Relaxed crystal structures

PtAl2Br8 (C2/m), relaxed in r2SCAN+rVV10:
{"group": "C2/m", "cell": {"a": 12.527, "b": 7.669, "c": 7.198, "beta": 95.34}, "sites": [["Pt", "2a", 0, 0, 0], ["Al", "4i", 0.2133, 0, 0.3275], ["Br", "4i", 0.1645, 0, 0.6228], ["Br", "4i", 0.3906, 0, 0.3022], ["Br", "8j", 0.1204, 0.2231, 0.1453]]}

Pt3S2Br2 (Immm), relaxed in r2SCAN+rVV10:
{"group": "Immm", "cell": {"a": 3.468, "b": 3.537, "c": 24.663}, "sites": [["Pt", "2a", 0, 0, 0], ["Pt", "4i", 0, 0, 0.3795], ["S", "4j", 0.5, 0, 0.4387], ["Br", "4j", 0.5, 0, 0.3073]]}

PtBr2 (Immm), relaxed in r2SCAN+rVV10:
{"group": "Immm", "cell": {"a": 3.597, "b": 3.804, "c": 11.793}, "sites": [["Pt", "2a", 0, 0, 0], ["Br", "4j", 0.5, 0, 0.1399]]}

PtSBr (C2/m), relaxed in r2SCAN+rVV10:
{"group": "C2/m", "cell": {"a": 7.56, "b": 3.458, "c": 11.172, "beta": 107.3}, "sites": [["Pt", "4i", 0.5971, 0, 0.1991], ["S", "4i", 0.1294, 0, 0.0759], ["Br", "4i", 0.0879, 0, 0.3584]]}

PtBr2 (C2/c), relaxed in r2SCAN+rVV10:
{"group": "C2/c", "cell": {"a": 12.653, "b": 3.854, "c": 6.863, "beta": 103.54}, "sites": [["Pt", "4a", 0, 0, 0], ["Br", "8f", 0.1335, 0.1461, 0.3077]]}

Pt2SBr2 (Pmmm), relaxed in r2SCAN+rVV10:
{"group": "Pmmm", "cell": {"a": 3.509, "b": 3.574, "c": 18.296}, "sites": [["Pt", "1a", 0, 0, 0], ["Pt", "2t", 0.5, 0.5, 0.1612], ["Pt", "1c", 0, 0, 0.5], ["S", "2r", 0, 0.5, 0.0819], ["Br", "2r", 0, 0.5, 0.2574], ["Br", "2s", 0.5, 0, 0.4079]]}

Pt5S2Br6 (Immm), relaxed in r2SCAN+rVV10:
{"group": "Immm", "cell": {"a": 3.53, "b": 3.6, "c": 48.473}, "sites": [["Pt", "2a", 0, 0, 0], ["Pt", "4i", 0, 0, 0.4394], ["Pt", "4i", 0, 0, 0.1876], ["S", "4j", 0.5, 0, 0.4692], ["Br", "4j", 0.5, 0, 0.4034], ["Br", "4j", 0.5, 0, 0.153], ["Br", "4j", 0.5, 0, 0.2222]]}
